Relaxed surfaces of ZnLu2Se4 (Fd-3m)

Miller indices refer to the conventional cell with roughly a = 11.3 Å. A slab's termination, or an adsorbate's site, needn't be the most stable one. Unless it was free, the lattice is the bulk crystal's, which may come from another functional.

A (100) slab (16 Lu, 32 Se and 8 Zn atoms), relaxed in r2SCAN with the first 16 atoms held:
56
Lattice="7.9782 0 0 0 15.9564 0 0 0 26.5783" pbc="T T F"
Zn 0 5.984 11.879
Zn 0 13.962 11.879
Se 0 0.039 13.317
Se 3.989 0.039 13.261
Lu 1.995 1.995 13.289
Lu 5.984 1.995 13.289
Se 0 3.95 13.317
Se 3.989 3.95 13.261
Se 0 8.017 13.317
Se 3.989 8.017 13.261
Lu 1.995 9.973 13.289
Lu 5.984 9.973 13.289
Se 0 11.928 13.317
Se 3.989 11.928 13.261
Zn 3.989 5.984 14.699
Zn 3.989 13.962 14.699
Se 0 4.065 7.459
Se 0 7.902 7.459
Se 3.989 4.104 7.705
Se 3.989 7.864 7.705
Lu 1.991 5.984 7.877
Lu 5.987 5.984 7.877
Zn 0 2.739 9.385
Zn 0 9.228 9.385
Se 2.02 13.962 10.34
Se 5.958 13.962 10.34
Lu 3.989 3.936 10.405
Lu 3.989 8.032 10.405
Se 2.045 1.925 10.473
Se 5.933 1.925 10.473
Se 2.045 10.042 10.473
Se 5.933 10.042 10.473
Se 2.052 5.984 10.572
Se 5.926 5.984 10.572
Lu 3.989 12.12 10.597
Lu 3.989 15.804 10.597
Se 1.937 5.984 16.006
Se 6.042 5.984 16.006
Lu 0 12.12 15.981
Lu 0 15.804 15.981
Se 1.944 1.925 16.106
Se 6.034 1.925 16.106
Se 1.944 10.042 16.106
Se 6.034 10.042 16.106
Lu 0 3.936 16.174
Lu 0 8.032 16.174
Se 1.969 13.962 16.238
Se 6.009 13.962 16.238
Zn 3.989 2.739 17.193
Zn 3.989 9.228 17.193
Lu 1.998 5.984 18.701
Lu 5.98 5.984 18.701
Se 0 4.104 18.873
Se 0 7.864 18.873
Se 3.989 4.065 19.119
Se 3.989 7.902 19.119
